Relaxed surfaces of Ag8Ru8O27 (P1)

Miller indices refer to the conventional cell with roughly a = 7.2 Å, b = 7.1 Å, c = 10.1 Å, alpha = 90.0°, beta = 90.9°, gamma = 90.0°. A slab's termination, or an adsorbate's site, needn't be the most stable one. Unless it was free, the lattice is the bulk crystal's, which may come from another functional.

A (100) slab (16 Ag, 54 O and 16 Ru atoms, net moment 3.8 μB), relaxed in r2SCAN with the first 35 atoms held:
86
Lattice="7.0939 0 0 0.1272 10.0089 0 0 0 28.2658" pbc="T T F"
O 4.812 6.458 11.366
O 2.567 8.487 11.424
Ag 7.135 4.659 11.466
O 5.201 9.077 11.778
O 2.057 5.88 11.95
O 0.203 7.724 12.103
O 3.332 0.879 12.739
O 3.876 4.087 12.729
Ag 5.338 2.505 12.837
Ag 1.703 2.558 12.798
Ru 5.535 7.52 12.764
O 6.834 0.925 12.937
Ru 1.969 7.51 12.927
O 6.078 5.718 13.481
O 3.766 7.353 13.613
O 1.691 9.104 13.94
O 6.035 8.499 14.326
O 1.28 6.609 14.496
Ag 3.55 0.078 14.618
Ag 3.618 5.067 14.599
Ru 0.144 10.004 14.63
O 1.281 1.434 14.929
O 5.867 3.711 14.911
Ru 7.139 5.191 14.872
O 1.47 4.054 15.004
O 5.614 1.019 15.265
O 3.533 2.592 15.735
O 0.404 9.184 16.341
Ru 1.765 2.538 16.392
Ru 5.318 2.576 16.365
O 6.765 5.929 16.419
Ag 5.307 7.614 16.404
O 3.207 5.963 16.515
Ag 1.871 7.63 16.488
O 3.871 9.267 16.507
O 0.135 5.84 6.138
O 7.125 9.19 6.154
Ru 7.078 0.055 7.596
Ag 3.41 0.23 7.574
O 1.384 1.225 7.608
O 5.732 3.839 7.633
Ag 3.696 4.857 7.593
Ru 7.124 5.026 7.617
O 5.594 1.077 7.843
O 1.489 3.988 7.915
O 3.546 2.571 8.504
O 6.989 6.109 9.037
O 0.19 9.013 9.066
Ru 5.296 2.539 9.238
Ru 1.811 2.494 9.264
Ag 5.294 7.465 9.269
O 3.181 5.89 9.436
Ag 1.828 7.55 9.407
O 3.938 9.103 9.369
O 7.097 2.469 9.706
O 2.03 0.925 10.308
O 5.096 4.072 10.308
O 4.798 1.41 10.623
O 2.206 3.604 10.73
Ru 3.585 5.061 11.094
Ag 0.178 9.973 11.087
Ru 3.703 9.983 11.083
O 7.077 2.536 17.026
O 4.948 4.087 17.393
O 2.095 1.159 17.595
O 2.021 3.892 17.697
O 4.914 1.395 17.834
Ru 3.598 0.128 18.199
Ag 0.074 0.27 18.167
Ru 3.544 4.968 18.226
O 2.209 8.701 18.503
Ag 7.113 4.82 18.566
O 5.382 9.07 18.791
O 5.068 6.051 18.953
O 0.137 7.244 19.136
O 2.153 5.839 19.327
O 3.708 3.713 19.689
O 3.297 0.629 19.839
Ag 5.525 2.66 19.832
O 0.128 1.493 19.865
Ag 1.914 2.54 19.889
Ru 1.902 7.557 19.903
Ru 5.462 7.596 19.867
O 3.682 7.767 20.371
O 6.049 7.689 21.437
O 1.271 7.906 21.413

A (010) slab (16 Ag, 54 O and 16 Ru atoms, net moment 4.3 μB), relaxed in r2SCAN with the first 34 atoms held:
86
Lattice="7.1162 0 0 -0.1096 10.0091 0 0 0 28.5392" pbc="T T F"
O 4.104 9.055 11.548
O 3.779 6.356 11.766
O 3.246 1.56 11.873
O 5.31 4.144 12.638
O 1.773 9.108 12.766
Ru 3.755 4.86 13.019
Ag 0.343 5.354 13.017
O 5.921 7.494 13
Ru 3.565 0.044 13.057
O 1.014 2.295 13.141
Ag -0.08 9.994 13.073
O 5.267 0.879 13.33
O 3.392 3.423 14.236
O 3.769 8.601 14.303
O 3.873 5.98 14.459
O 2.864 0.916 14.614
Ag 1.649 7.449 14.708
Ag 5.395 2.416 14.816
Ru 5.243 7.507 14.775
Ru 1.833 2.495 14.911
O 0.838 4.114 15.018
O 6.412 8.985 15.051
O 6.716 6.305 15.174
O 0.34 1.494 15.494
O 5.402 4.066 16.174
O 1.57 9.106 16.358
Ru -0.053 4.93 16.549
O 4.585 7.424 16.541
Ag 3.476 4.935 16.593
Ag 3.44 9.924 16.589
Ru -0.085 9.954 16.612
O 2.515 2.637 16.711
O 5.429 0.754 16.796
O 1.595 5.892 16.861
O 5.082 6.723 6.423
O 3.031 2.433 6.9
O 3.667 8.616 7.643
Ag 5.134 2.447 7.767
Ru 5.232 7.659 7.803
O 6.201 9.175 7.756
Ru 1.674 2.768 7.93
O 0.992 4.41 7.896
O 0.274 1.663 8.037
Ag 1.843 7.526 8.128
O 6.863 6.774 8.421
O 1.459 9.585 8.832
O 5.459 4.404 8.895
Ru 7.085 0.071 9.433
Ag 3.532 0.169 9.397
O 4.494 7.153 9.436
Ru 7.055 5.146 9.505
O 5.486 0.978 9.602
O 2.543 2.619 9.556
Ag 3.531 4.984 9.564
O 1.659 5.955 9.889
O 0.246 3.554 10.591
O 6.645 8.645 10.6
O 0.678 0.939 10.965
O 6.404 5.999 11.039
Ag 5.35 2.49 11.204
Ru 5.206 7.516 11.26
Ru 1.654 2.511 11.398
Ag 1.696 7.505 11.376
O 2.44 4.266 11.879
O 0.219 3.463 17.766
O 6.715 8.507 17.846
Ag 5.235 2.581 18.139
O 6.188 5.802 18.11
O 0.853 0.855 18.216
Ag 1.642 7.585 18.296
Ru 5.253 7.423 18.397
Ru 1.671 2.478 18.472
O 3.961 9.047 18.612
O 3.012 4.086 18.678
O 3.439 1.596 19.143
O 3.563 6.594 19.084
Ru 3.821 0.086 20.084
O 1.152 2.907 20.1
Ru 3.33 5.12 20.13
O 5.919 7.551 20.074
Ag 6.954 4.878 20.249
Ag 0.225 9.23 20.335
O 5.298 0.275 20.94
O 4.782 4.606 20.919
O 2.32 9.525 20.964
O 1.919 5.452 21.07

A (001) slab (16 Ag, 54 O and 16 Ru atoms, net moment 5.6 μB), relaxed in r2SCAN with the first 49 atoms held:
86
Lattice="7.0939 0 0 -0.0093 7.1162 0 0 0 33.8848" pbc="T T F"
O 1.281 3.88 11.721
O 4.794 6.796 11.7
O 5.614 4.212 12.141
O 2.02 6.524 12.114
O 6.834 1.883 12.209
O 3.332 1.684 12.253
Ag 0.038 0.03 13.099
Ru 3.578 0.03 13.103
Ag 3.55 3.555 13.074
Ru 0.016 3.565 13.157
O 3.744 5.434 13.915
O 1.564 2.866 14.049
O 0.277 5.267 13.996
O 5.073 0.703 14.052
O 2.439 0.343 14.639
O 5.908 3.245 14.658
O 0.076 1.014 15.409
Ru 5.408 1.673 15.62
Ru 1.841 1.836 15.632
Ag 5.18 5.313 15.567
Ag 1.744 5.397 15.551
O 3.639 2.52 15.797
O 1.153 3.394 16.551
O 4.685 0.262 16.667
O 3.08 5.406 17.218
O 1.929 0.841 17.251
O 6.638 5.31 17.251
O 5.951 2.369 17.43
Ru 7.012 3.755 17.972
Ag 3.491 3.481 18.093
Ru 3.442 7.068 18.087
Ag 7.008 0.343 18.467
O 3.749 1.6 19.053
O 1.343 3.875 19.111
O 4.878 6.322 19.088
O 2.05 6.719 19.444
O 5.74 3.777 19.452
Ag 1.576 1.651 20.583
Ag 5.211 1.69 20.636
O 3.405 4.589 20.581
Ru 1.638 5.245 20.642
Ru 5.191 5.219 20.603
O 6.956 5.921 20.606
O 1.154 3.771 21.729
O 4.667 6.686 21.708
O 5.486 4.102 22.149
O 1.893 6.414 22.123
O 6.707 1.773 22.217
O 3.205 1.575 22.261
O 3.539 0.761 6.782
O 6.931 5.348 7.046
O 6.977 2.412 7.31
O 3.375 5.334 7.516
Ru 7.05 3.996 8.061
Ru 3.553 6.984 8.204
Ag 3.61 3.421 8.307
Ag 7.062 0.595 8.552
O 5.146 6.531 9.011
O 1.441 3.992 9.105
O 2.012 6.819 9.241
O 3.732 1.555 9.274
O 5.777 3.817 9.395
O 3.518 4.766 10.548
Ag 1.676 1.753 10.632
Ru 1.731 5.33 10.643
Ru 5.305 5.329 10.645
O 7.072 6.009 10.578
Ag 5.293 1.767 10.708
Ag 3.441 3.49 23.026
Ag 7.004 6.994 23.031
Ru 3.43 7.051 23.115
Ru 6.943 3.456 23.162
O 3.619 5.362 23.932
O 5.099 0.531 24.034
O 1.493 2.755 24.014
O 0.112 5.137 23.983
O 2.295 0.333 24.685
O 5.809 3.01 24.683
Ag 5.255 5.017 25.53
Ag 1.782 5.434 25.542
Ru 1.82 2.014 25.646
Ru 5.367 1.304 25.665
O 0.167 1.275 26.096
O 3.734 2.082 26.088
O 1.608 3.555 26.531
O 5.095 6.886 26.546
